Relaxed structures from a DFT study of gaseous MoCl5(OMe2); name: pentachloro(dimethyl ether)molybdenum

They can include metastable forms and fragments. An ion may have rearranged or come apart. Learned potentials proposed many of the starting structures.

The neutral form of MoCl5(OMe2) (2 C, 5 Cl, 6 H, 1 Mo and 1 O atoms, doublet), relaxed in ωB97X-D3(BJ):
15
pbc="F F F"
Mo -1.434 -0.805 -0.605
Cl -0.808 -2.767 0.42
Cl -3.347 -1.706 -1.271
Cl -1.987 1.208 -1.586
Cl -0.136 -1.309 -2.382
Cl -2.101 0.043 1.386
C 1.037 -0.098 1.417
O 0.548 0.067 0.079
C 1.087 1.237 -0.552
H 2.136 -0.147 1.385
H 0.709 0.745 2.045
H 0.633 -1.038 1.805
H 0.654 2.142 -0.096
H 2.181 1.231 -0.432
H 0.827 1.197 -1.614

The cation of MoCl5(OMe2) (2 C, 5 Cl, 6 H, 1 Mo and 1 O atoms, charge +1, singlet), relaxed in ωB97X-D3(BJ):
15
pbc="F F F"
Mo -1.479 -0.83 -0.596
Cl -0.562 -2.665 0.276
Cl -3.33 -1.718 -1.259
Cl -1.901 1.257 -1.274
Cl -0.297 -1.163 -2.456
Cl -2.158 -0.23 1.446
C 0.953 -0.002 1.454
O 0.486 0.072 0.086
C 1.144 1.146 -0.626
H 2.051 -0.051 1.441
H 0.613 0.885 2.008
H 0.552 -0.913 1.908
H 0.814 2.114 -0.219
H 2.23 1.027 -0.505
H 0.883 1.07 -1.686

The anion of MoCl5(OMe2) (2 C, 5 Cl, 6 H, 1 Mo and 1 O atoms, charge -1, triplet), relaxed in ωB97X-D3(BJ):
15
pbc="F F F"
Mo -1.426 -0.809 -0.609
Cl -0.728 -2.826 0.465
Cl -3.362 -1.749 -1.3
Cl -1.971 1.293 -1.623
Cl -0.088 -1.298 -2.456
Cl -2.139 0.078 1.433
C 1.016 -0.093 1.424
O 0.554 0.068 0.086
C 1.089 1.226 -0.547
H 2.118 -0.158 1.413
H 0.688 0.756 2.045
H 0.586 -1.025 1.806
H 0.673 2.137 -0.085
H 2.188 1.211 -0.449
H 0.8 1.189 -1.602

The neutral form of MoCl4(OMe2) (2 C, 4 Cl, 6 H, 1 Mo and 1 O atoms, triplet), relaxed in ωB97X-D3(BJ):
14
pbc="F F F"
Mo -0.505 -1.16 -1.34
Cl -2.129 0.253 -1.973
Cl 1.66 -0.645 -1.694
Cl -0.703 -2.532 -3.131
Cl -1.057 -2.712 0.183
C -0.03 1.642 0.182
O -0.24 0.249 0.451
C 0.59 -0.183 1.54
H -0.724 1.938 -0.611
H 1.01 1.811 -0.141
H -0.241 2.219 1.096
H 0.378 0.443 2.42
H 0.339 -1.225 1.758
H 1.653 -0.098 1.26

The cation of MoCl4(OMe2) (2 C, 4 Cl, 6 H, 1 Mo and 1 O atoms, charge +1, doublet), relaxed in ωB97X-D3(BJ):
14
pbc="F F F"
Mo -0.477 -1.142 -1.303
Cl -2.101 0.181 -1.923
Cl 1.64 -0.704 -1.677
Cl -0.659 -2.494 -3.024
Cl -1.174 -2.599 0.168
C -0.035 1.648 0.155
O -0.182 0.22 0.376
C 0.61 -0.196 1.52
H -0.732 1.945 -0.634
H 1.003 1.862 -0.143
H -0.284 2.168 1.09
H 0.3 0.401 2.389
H 0.413 -1.256 1.707
H 1.676 -0.033 1.299

The anion of MoCl4(OMe2) (2 C, 4 Cl, 6 H, 1 Mo and 1 O atoms, charge -1, quartet), relaxed in ωB97X-D3(BJ):
14
pbc="F F F"
Mo -0.479 -1.076 -1.356
Cl -2.574 0.064 -1.613
Cl 1.932 -1.06 -1.326
Cl -0.599 -2.112 -3.447
Cl -1.021 -2.767 0.153
C 0.006 1.636 0.091
O -0.244 0.284 0.457
C 0.559 -0.139 1.559
H -0.722 1.895 -0.689
H 1.037 1.742 -0.289
H -0.144 2.292 0.966
H 0.32 0.487 2.437
H 0.302 -1.186 1.754
H 1.628 -0.061 1.303
